Relaxed point defects in Y2Be2MgSi2O10 (P21/c)

Each is one defect in a periodic cell, named by the atoms that it adds and removes. Nearby atoms may have rearranged, and its site needn't be the most stable one. Unless it was free, the lattice is the bulk crystal's, which may come from another functional.

One O vacancy (Be16Mg8O79Si16Y16), relaxed in r2SCAN:
135
Lattice="9.3997 -7.4586 0.0817 -18.7994 0 -0.1633 -9.3821 14.9172 -10.0277" pbc="T T T"
Mg -23.486 14.913 -10.149
Mg -9.382 7.454 -10.013
Mg -4.686 7.456 -9.985
O -19.927 11.804 -9.842
O -15.231 11.799 -9.801
O -10.534 11.8 -9.764
O -20.245 9.01 -9.699
O -5.832 11.797 -9.725
O -15.549 9.008 -9.648
O -10.845 9.012 -9.61
O -6.142 9.012 -9.565
Si -25.753 12.839 -9.392
Si -21.056 12.838 -9.347
Si -16.358 12.831 -9.3
Si -11.664 12.832 -9.268
O -15.497 6.652 -8.72
O -10.804 6.655 -8.668
O -6.108 6.651 -8.625
O -1.406 6.651 -8.597
Be -20.952 8.105 -8.516
O -17.824 8.09 -8.456
Be -16.251 8.104 -8.449
O -13.12 8.115 -8.401
Be -11.553 8.107 -8.425
O -8.418 8.111 -8.355
Be -6.851 8.104 -8.383
Y -23.494 10.389 -8.429
Y -18.789 10.381 -8.378
O -3.717 8.111 -8.32
Y -14.118 10.375 -8.331
Y -9.398 10.383 -8.307
O -17.352 4.903 -8.111
O -12.654 4.895 -8.072
O -7.949 4.874 -8.024
O -3.256 4.897 -7.987
O -20.215 8.619 -7.134
O -15.551 8.611 -7.071
O -10.824 8.629 -7.05
O -6.125 8.63 -7.008
Y -18.78 6.638 -6.903
O -15.06 4.385 -6.756
Y -9.379 6.647 -6.767
Y -14.093 6.681 -6.813
Be -16.623 4.385 -6.734
Be -11.928 4.383 -6.692
O -10.362 4.39 -6.716
O -5.661 4.378 -6.673
Y -4.68 6.648 -6.729
Be -7.23 4.326 -6.636
Be -2.524 4.383 -6.611
O -0.952 4.392 -6.645
O -12.668 2.924 -6.449
O -8.005 2.879 -6.392
O -3.27 2.934 -6.364
O 1.426 2.937 -6.319
Si -11.814 1.65 -5.858
Si -7.252 1.494 -5.755
Si -2.419 1.657 -5.772
Si 2.278 1.655 -5.732
O -17.334 5.316 -5.556
O -12.637 5.285 -5.508
O -7.935 5.264 -5.464
O -12.933 0.609 -5.358
O -3.202 5.306 -5.434
O -3.544 0.622 -5.272
O 1.154 0.616 -5.237
Mg -18.792 3.732 -5.134
Mg -14.091 3.732 -5.095
Mg -9.387 3.718 -5.056
Mg -4.718 3.691 -5.019
O -19.869 6.855 -4.879
O -15.238 6.836 -4.827
O -10.541 6.837 -4.788
O -15.552 2.171 -4.679
O -5.838 6.828 -4.748
O -6.187 2.132 -4.593
O -10.844 2.164 -4.64
O -1.448 2.18 -4.56
Si -21.028 5.831 -4.387
Si -16.363 5.805 -4.328
Si -11.668 5.8 -4.292
Si -6.963 5.788 -4.253
O -20.198 4.543 -3.783
O -15.522 4.528 -3.732
O -10.812 4.524 -3.698
O -6.115 4.51 -3.661
O -17.826 3.076 -3.47
Be -16.26 3.073 -3.493
Be -11.561 3.077 -3.457
Y -14.102 0.792 -3.379
Be -6.865 3.05 -3.428
O -13.127 3.068 -3.432
O -8.439 3.06 -3.369
O -3.726 3.078 -3.354
Be -2.16 3.089 -3.38
Y -9.412 0.828 -3.288
Y -4.72 0.806 -3.3
Y -0.006 0.794 -3.258
O -12.628 -1.141 -3.112
O -7.961 -1.131 -3.071
O -3.265 -1.178 -3.014
O 1.441 -1.181 -2.976
O -10.838 2.548 -2.078
O -15.532 2.553 -2.118
O -6.133 2.557 -2.032
O -1.437 2.564 -2
Y -9.391 -2.941 -1.791
Y -4.69 -2.935 -1.752
O -15.062 -0.667 -1.792
Y 0.011 -2.931 -1.717
Y 4.709 -2.939 -1.682
O -5.67 -0.659 -1.701
O -0.971 -0.659 -1.669
Be -11.93 -0.643 -1.719
O -10.361 -0.637 -1.74
Be -7.234 -0.645 -1.673
Be -2.539 -0.652 -1.642
Be 2.169 -0.658 -1.603
O -17.379 0.793 -1.526
O -12.69 0.8 -1.468
O -7.983 0.802 -1.419
O -3.285 0.799 -1.399
Si -7.129 -5.391 -0.841
Si -2.436 -5.385 -0.793
Si 2.275 -5.379 -0.751
Si 6.968 -5.385 -0.723
O -12.635 -1.561 -0.543
O -7.941 -1.564 -0.494
O -3.246 -1.558 -0.455
O -12.956 -4.35 -0.387
O 1.459 -1.562 -0.418
O -8.259 -4.358 -0.346
O -3.558 -4.346 -0.296
O 1.144 -4.347 -0.255
Mg -0.004 -0.001 -0.013
